Relaxed surfaces of CoTe3 (Pnnm)

Miller indices refer to the conventional cell with roughly a = 5.3 Å, b = 6.3 Å, c = 11.5 Å. A slab's termination, or an adsorbate's site, needn't be the most stable one. Unless it was free, the lattice is the bulk crystal's, which may come from another functional.

A (110) slab with H added as an adsorbate (12 Co, 1 H and 36 Te atoms), relaxed in RPBE with the first 26 atoms held:
49
Lattice="8.3715 0 0 0 11.7682 0 0 0 25.9929" pbc="T T F"
Te 0.499 3.055 5.519
Te 0.499 8.713 5.519
Te 0.89 0 5.679
Te 5.933 5.884 6.448
Te 6.552 2.191 6.833
Te 6.552 9.577 6.833
Co 0.672 1.982 7.814
Co 4.981 3.948 7.773
Co 4.981 7.82 7.773
Co 0.672 9.786 7.814
Te 3.309 5.884 7.973
Te 3.237 2.06 8.172
Te 3.237 9.708 8.172
Te 0.378 0 9.354
Te 0.427 3.894 9.4
Te 0.427 7.874 9.4
Te 5.963 3.923 10.027
Te 5.963 7.845 10.027
Te 5.922 0 10.076
Te 3.134 1.97 11.087
Te 2.971 5.884 11.07
Te 3.134 9.799 11.087
Co 5.64 2.014 11.746
Co 1.455 3.872 11.746
Co 1.455 7.896 11.746
Co 5.64 9.754 11.746
Te 8.149 1.972 12.405
Te 8.296 5.884 12.397
Te 8.149 9.796 12.405
Te 5.369 0 13.418
Te 5.304 3.924 13.47
Te 5.304 7.844 13.47
Te 2.483 3.913 14.1
Te 2.483 7.855 14.1
Te 2.553 0 14.175
Te 8.034 2.095 15.314
Te 8.034 9.673 15.314
Te 7.996 5.884 15.506
Co 6.314 3.969 15.714
Co 6.314 7.799 15.714
Co 2.219 1.982 15.756
Co 2.219 9.786 15.756
Te 4.708 2.283 16.74
Te 4.708 9.486 16.74
Te 5.351 5.884 17.038
Te 1.732 0 17.446
Te 2.494 3.479 17.856
Te 2.494 8.289 17.856
H 3.207 0 18.278

A (110) slab with H added as an adsorbate (12 Co, 1 H and 36 Te atoms), relaxed in RPBE with the first 26 atoms held:
49
Lattice="8.3715 0 0 0 11.7682 0 0 0 25.9929" pbc="T T F"
Te 0.499 3.055 5.519
Te 0.499 8.713 5.519
Te 0.89 0 5.679
Te 5.933 5.884 6.448
Te 6.552 2.191 6.833
Te 6.552 9.577 6.833
Co 0.672 1.982 7.814
Co 4.981 3.948 7.773
Co 4.981 7.82 7.773
Co 0.672 9.786 7.814
Te 3.309 5.884 7.973
Te 3.237 2.06 8.172
Te 3.237 9.708 8.172
Te 0.378 0 9.354
Te 0.427 3.894 9.4
Te 0.427 7.874 9.4
Te 5.963 3.923 10.027
Te 5.963 7.845 10.027
Te 5.922 0 10.076
Te 3.134 1.97 11.087
Te 2.971 5.884 11.07
Te 3.134 9.799 11.087
Co 5.64 2.014 11.746
Co 1.455 3.872 11.746
Co 1.455 7.896 11.746
Co 5.64 9.754 11.746
Te 8.147 1.976 12.424
Te 8.289 5.871 12.405
Te 8.148 9.798 12.41
Te 5.305 7.821 13.423
Te 5.365 11.766 13.419
Te 5.314 3.934 13.456
Te 2.512 3.885 14.084
Te 2.488 7.864 14.101
Te 2.549 11.761 14.161
Te 8.079 2.008 15.332
Te 8.04 9.712 15.31
Te 7.968 5.862 15.41
Co 2.247 2.004 15.667
Co 6.297 7.785 15.672
Co 2.262 9.788 15.702
Co 6.344 3.883 15.816
Te 4.714 2.069 16.676
Te 4.756 9.521 16.678
Te 5.24 5.894 16.907
H 6.951 3.747 17.175
Te 2.445 8.502 17.929
Te 1.988 11.38 17.899
Te 2.411 2.856 18.018

A (110) slab (12 Co and 36 Te atoms), relaxed in RPBE with the first 26 atoms held:
48
Lattice="8.3715 0 0 0 11.7682 0 0 0 25.9929" pbc="T T F"
Te 0.499 3.055 5.519
Te 0.499 8.713 5.519
Te 0.89 0 5.679
Te 5.933 5.884 6.448
Te 6.552 2.191 6.833
Te 6.552 9.577 6.833
Co 0.672 1.982 7.814
Co 4.981 3.948 7.773
Co 4.981 7.82 7.773
Co 0.672 9.786 7.814
Te 3.309 5.884 7.973
Te 3.237 2.06 8.172
Te 3.237 9.708 8.172
Te 0.378 0 9.354
Te 0.427 3.894 9.4
Te 0.427 7.874 9.4
Te 5.963 3.923 10.027
Te 5.963 7.845 10.027
Te 5.922 0 10.076
Te 3.134 1.97 11.087
Te 2.971 5.884 11.07
Te 3.134 9.799 11.087
Co 5.64 2.014 11.746
Co 1.455 3.872 11.746
Co 1.455 7.896 11.746
Co 5.64 9.754 11.746
Te 8.148 1.97 12.406
Te 8.311 5.884 12.421
Te 8.148 9.798 12.406
Te 5.359 0 13.418
Te 5.315 3.924 13.465
Te 5.315 7.844 13.465
Te 2.531 0 14.14
Te 2.481 3.892 14.095
Te 2.481 7.876 14.095
Te 8.044 2.06 15.321
Te 8.044 9.708 15.321
Te 7.971 5.884 15.517
Co 2.236 1.98 15.682
Co 6.298 3.947 15.716
Co 6.298 7.821 15.716
Co 2.236 9.788 15.682
Te 4.727 2.193 16.66
Te 4.727 9.575 16.66
Te 5.346 5.884 17.04
Te 2.021 0 17.816
Te 2.412 3.054 17.98
Te 2.412 8.714 17.98
